Relaxed structures: I4mm BaSrTi2O6(100) [perovskite (110)] on F-43m HoNiSb(110)

2 cells of BaSrTi2O6(100) on 3 of HoNiSb(110), with [001] along [1-1-2]; the film is strained by −2.6% and −3.1% in the plane and +2.1% along its normal. The learned potential PET-MAD placed the film on the substrate, for up to three pairs of terminations. DFT then relaxed up to 6 Å on each side of the interface, with the rest of the substrate held and the rest of the film rigid, and the same atoms of each slab alone.

The interface (14 Ba, 30 Ho, 30 Ni, 84 O, 30 Sb, 14 Sr and 28 Ti atoms), relaxed in r2SCAN+rVV10:
230
Lattice="4.4356 6.2729 0 -8.8712 6.2729 0 0 0 56" pbc="T T F"
Sb -6.654 6.335 7.339
Sb -2.218 6.335 7.339
Sb 2.218 6.336 7.339
Ho -2.221 3.187 7.395
Ho 2.215 3.186 7.395
Ho -2.221 9.46 7.395
Ni -0.004 1.501 7.59
Ni -4.439 7.774 7.59
Ni -0.004 7.774 7.59
Sb -4.438 3.149 9.634
Sb -0.002 3.149 9.634
Sb -4.438 9.422 9.634
Ni -2.218 4.68 9.653
Ni 2.217 4.68 9.653
Ho -4.435 6.272 9.659
Ho 0 6.272 9.659
Ho 4.436 6.272 9.659
Ni -2.218 10.953 9.653
Ni 0 1.568 11.893
Ho -2.218 3.136 11.893
Ho 2.218 3.136 11.893
Sb -6.653 6.273 11.893
Sb -2.218 6.273 11.893
Sb 2.218 6.273 11.893
Ni -4.436 7.841 11.893
Ni 0 7.841 11.893
Ho -2.218 9.409 11.893
Ho 0 0 14.111
Sb -4.436 3.136 14.111
Sb 0 3.136 14.111
Ni -6.653 4.705 14.111
Ni -2.218 4.705 14.111
Ni 2.218 4.705 14.111
Ho -4.436 6.273 14.111
Ho 0 6.273 14.111
Sb -4.436 9.409 14.111
Ni 0 1.568 16.329
Ho -2.218 3.136 16.329
Ho 2.218 3.137 16.329
Sb -6.653 6.273 16.329
Sb -2.218 6.273 16.329
Sb 2.218 6.273 16.329
Ni -4.436 7.841 16.329
Ni 0 7.841 16.329
Ho -2.218 9.409 16.329
Ho 0 0 18.547
Sb -4.436 3.136 18.547
Sb 0 3.136 18.547
Ni -6.653 4.705 18.547
Ni -2.218 4.705 18.547
Ni 2.218 4.705 18.547
Ho -4.436 6.273 18.547
Ho 0 6.273 18.547
Sb -4.436 9.409 18.547
Ni 0 1.568 20.765
Ho -2.218 3.136 20.765
Ho 2.218 3.137 20.765
Sb -6.653 6.273 20.765
Sb -2.218 6.273 20.765
Sb 2.218 6.273 20.765
Ni -4.436 7.841 20.765
Ni 0 7.841 20.765
Ho -2.218 9.409 20.765
Sb -0.02 3.144 22.943
Ni 2.211 4.731 22.936
Ni -2.224 4.714 22.982
Ho -8.855 6.262 22.98
Ho -4.421 6.268 23.023
Ho -0.033 6.288 23.001
Sb -4.395 9.399 22.972
Sb -0.024 9.408 22.998
Ni -2.204 10.96 23.007
Ni 0.004 1.568 25.118
Sb 2.179 6.306 25.149
Ho -6.628 9.349 25.055
Ho -2.252 3.156 25.191
Ni -0.016 7.841 25.249
Sb -6.625 6.239 25.25
Sb -2.182 6.288 25.32
Ni -4.424 7.782 25.253
Ho -2.229 9.409 25.305
Ni 2.188 4.58 27.108
Sb 0.042 3.264 27.172
Ni -2.103 4.684 27.36
Ho 4.356 6.29 27.374
Sb -4.576 9.448 27.417
Sb -4.4 3.251 27.524
Ni -2.191 10.927 27.565
Ho -4.417 6.404 27.672
Ho 0.283 6.398 27.722
O -1.128 5.444 29.011
O -7.634 5.632 28.99
O -1.118 0.798 29.081
O -3.066 7.253 29.162
O -5.364 6.457 30.006
O 0.977 6.512 29.994
Ba -7.602 8.066 30.218
Ti -6.613 4.954 30.419
Ti -4.159 7.953 30.428
Ti -2.026 1.618 30.454
O -1.022 3.22 30.525
Ba -3.211 4.81 30.457
Ti -0.057 4.924 30.489
O -3.192 9.608 30.506
Sr -5.353 11.144 30.508
Sr -1.089 8.006 30.564
O 1.308 4.187 31.593
O -3.324 2.433 31.734
O -5.506 8.754 31.72
O -1.119 0.818 31.797
O -5.411 4.157 31.754
O -1.013 5.667 31.848
O -7.606 5.782 31.761
O -3.312 7.173 31.893
O 1.083 1.815 33.132
Ti -4.33 3.278 33.242
O -3.208 4.838 33.238
O -1.061 8.008 33.217
Ti -6.531 9.538 33.2
O -5.412 11.123 33.193
Ti 0.116 0.171 33.297
Sr -1.032 3.28 33.306
Sr -5.444 6.424 33.294
Ba 1.195 6.417 33.293
Ba -3.227 9.584 33.261
Ti -2.138 6.423 33.354
O -3.228 2.504 34.618
O 1.194 4.094 34.624
O -7.646 5.69 34.617
O -5.482 8.745 34.577
O -1.017 0.926 34.663
O -5.458 4.077 34.651
O -1.029 5.657 34.673
O -3.234 7.217 34.691
Ti -2.098 1.698 36.1
Ba 1.203 1.721 36.101
O -1.039 3.311 36.098
Ti -6.533 4.834 36.1
Ti 0.122 4.837 36.101
Ba -3.232 4.857 36.101
Sr 3.431 4.857 36.101
O -5.475 6.447 36.098
O 1.149 6.468 36.1
Ti -4.314 7.973 36.101
Sr -1.005 7.993 36.101
O -3.287 9.604 36.1
O -1.045 0.947 37.508
O -3.254 2.528 37.538
O -5.48 4.083 37.508
O 1.181 4.096 37.51
O -7.69 5.665 37.538
O -1.046 5.652 37.538
O -3.255 7.233 37.51
O -5.482 8.789 37.538
O 1.149 1.763 38.947
Ti -4.314 3.269 38.947
Sr -1.005 3.289 38.947
O -3.287 4.9 38.947
O 3.396 4.879 38.944
Ti -8.749 6.405 38.947
Sr -5.441 6.425 38.947
Ti -2.098 6.403 38.947
Ba 1.203 6.425 38.947
O -1.039 8.015 38.944
Ti -6.533 9.539 38.947
Ba -3.232 9.562 38.947
O -1.046 0.948 40.384
O -3.255 2.528 40.356
O -5.482 4.084 40.384
O 1.182 4.097 40.384
O -7.691 5.665 40.356
O -1.045 5.652 40.354
O -3.254 7.233 40.384
O -5.48 8.788 40.354
Ti -2.098 1.698 41.793
Ba 1.203 1.721 41.793
O -1.039 3.311 41.79
Ti -6.533 4.834 41.793
Ti 0.122 4.837 41.793
Ba -3.232 4.857 41.793
Sr 3.431 4.857 41.793
O -5.475 6.447 41.79
O 1.149 6.468 41.793
Ti -4.314 7.973 41.793
Sr -1.005 7.993 41.793
O -3.287 9.604 41.793
O -1.045 0.947 43.2
O -3.254 2.528 43.23
O -5.48 4.083 43.2
O 1.181 4.096 43.202
O -7.69 5.665 43.23
O -1.046 5.652 43.23
O -3.255 7.233 43.202
O -5.482 8.789 43.23
Ti 0.067 0.206 44.649
O 1.159 1.751 44.586
Ti -4.369 3.342 44.649
Sr -1.024 3.298 44.581
O -3.277 4.887 44.586
Sr -5.46 6.435 44.581
Ba 1.191 6.437 44.604
Ba -3.244 9.573 44.604
O 3.401 4.872 44.687
Ti -2.094 6.373 44.659
O -1.034 8.008 44.687
Ti -6.53 9.509 44.659
O -3.118 2.554 45.928
O 1.058 4.062 45.924
O -7.553 5.69 45.928
O -3.377 7.198 45.924
O -0.912 0.902 46.177
O -5.348 4.039 46.177
O -1.161 5.688 46.164
O -5.596 8.824 46.164
Ti -2.339 1.872 47.415
Ti 0.293 4.733 47.417
Sr 3.41 4.873 47.374
Ti -6.775 5.008 47.415
O 1.177 6.441 47.387
Ti -4.143 7.869 47.417
Sr -1.026 8.009 47.374
O -3.259 9.578 47.387
Ba 1.185 1.73 47.743
O -1.031 3.303 47.656
Ba -3.25 4.867 47.743
O -5.467 6.44 47.656
O -3.475 2.487 48.611
O 1.425 4.111 48.608
O -7.91 5.624 48.611
O -3.01 7.247 48.608

The strained slab of I4mm BaSrTi2O6(100) [perovskite (110)] alone (14 Ba, 84 O, 14 Sr and 28 Ti atoms), relaxed in r2SCAN+rVV10:
140
Lattice="4.4356 6.2729 0 -8.8712 6.2729 0 0 0 33.6" pbc="T T F"
O -1.08 5.88 7.15
O -5.516 9.017 7.15
O -0.955 0.7 7.152
O -5.391 3.836 7.153
Ba 1.197 1.733 8.029
Ba -3.239 4.87 8.029
O -1.023 3.295 8.084
O -5.458 6.431 8.084
Ti -1.928 1.578 8.318
Ti -6.364 4.714 8.318
Ti -0.11 5.005 8.323
Ti -4.546 8.142 8.323
Sr 3.411 4.86 8.374
O 1.188 6.443 8.351
Sr -1.024 7.996 8.374
O -3.247 9.579 8.351
O -3.325 2.629 9.571
O 1.285 3.979 9.564
O -7.761 5.766 9.571
O -3.151 7.116 9.564
O -1.052 1.092 9.834
O -5.488 4.228 9.834
O -1.007 5.493 9.832
O -5.443 8.63 9.832
O 3.411 4.867 11.043
O -1.024 8.003 11.043
Ti -4.279 3.273 11.085
Ti 2.262 3.296 11.101
Ti -8.715 6.409 11.085
Ti -2.173 6.433 11.101
Ba 1.195 6.43 11.129
Ba -3.24 9.566 11.129
O 1.17 1.748 11.164
Sr -1.019 3.292 11.157
O -3.266 4.884 11.163
Sr -5.454 6.429 11.157
O -3.225 2.511 12.478
O 1.176 4.108 12.501
O -7.66 5.648 12.477
O -3.26 7.244 12.501
O -1.036 0.906 12.581
O -5.472 4.043 12.581
O -1.04 5.685 12.558
O -5.476 8.822 12.558
Ti -2.101 1.699 13.948
Ba 1.2 1.721 13.949
O -1.043 3.311 13.945
Ti -6.537 4.835 13.948
Ti 0.118 4.838 13.948
Ba -3.236 4.858 13.949
Sr 3.427 4.858 13.948
O -5.479 6.448 13.945
O 1.146 6.469 13.948
Ti -4.317 7.974 13.948
Sr -1.009 7.994 13.948
O -3.29 9.605 13.948
O -1.048 0.948 15.356
O -3.257 2.529 15.386
O -5.484 4.084 15.356
O 1.177 4.097 15.357
O -7.693 5.666 15.386
O -1.05 5.653 15.385
O -3.259 7.234 15.357
O -5.485 8.789 15.385
O 1.146 1.764 16.794
Ti -4.317 3.269 16.794
Sr -1.008 3.289 16.795
O -3.29 4.901 16.794
O 3.393 4.88 16.791
Ti -8.753 6.406 16.794
Sr -5.444 6.426 16.795
Ti -2.101 6.403 16.794
Ba 1.2 6.426 16.795
O -1.043 8.016 16.791
Ti -6.537 9.54 16.794
Ba -3.236 9.563 16.795
O -1.05 0.948 18.231
O -3.259 2.529 18.203
O -5.485 4.085 18.231
O 1.178 4.097 18.232
O -7.694 5.665 18.203
O -1.048 5.652 18.202
O -3.257 7.234 18.232
O -5.484 8.789 18.202
Ti -2.101 1.699 19.64
Ba 1.2 1.721 19.641
O -1.043 3.311 19.637
Ti -6.537 4.835 19.64
Ti 0.118 4.838 19.64
Ba -3.236 4.858 19.641
Sr 3.427 4.858 19.641
O -5.479 6.448 19.637
O 1.146 6.469 19.64
Ti -4.317 7.974 19.64
Sr -1.009 7.994 19.641
O -3.29 9.605 19.64
O -1.048 0.948 21.048
O -5.484 4.084 21.048
O 1.177 4.097 21.049
O -3.259 7.234 21.049
O -3.257 2.529 21.078
O -7.693 5.666 21.078
O -1.05 5.653 21.078
O -5.485 8.789 21.078
O 1.155 1.752 22.434
Sr -1.028 3.299 22.428
O -3.281 4.888 22.434
Sr -5.463 6.435 22.428
Ti 0.063 0.206 22.496
Ti -4.372 3.343 22.496
O 3.398 4.872 22.534
Ti -2.098 6.373 22.507
Ba 1.188 6.438 22.452
O -1.038 8.009 22.534
Ti -6.534 9.51 22.507
Ba -3.248 9.574 22.452
O -3.121 2.554 23.776
O 1.055 4.062 23.772
O -7.557 5.691 23.776
O -3.381 7.199 23.772
O -0.916 0.903 24.025
O -5.351 4.04 24.025
O -1.164 5.688 24.012
O -5.6 8.825 24.012
Sr 3.406 4.874 25.222
O 1.173 6.442 25.235
Sr -1.029 8.01 25.222
O -3.262 9.578 25.235
Ti -2.342 1.872 25.263
Ti 0.289 4.733 25.265
Ti -6.778 5.009 25.263
Ti -4.146 7.87 25.265
O -1.035 3.304 25.504
O -5.47 6.441 25.504
Ba 1.182 1.731 25.591
Ba -3.254 4.867 25.591
O -3.478 2.488 26.459
O 1.422 4.112 26.456
O -7.914 5.625 26.459
O -3.014 7.248 26.456
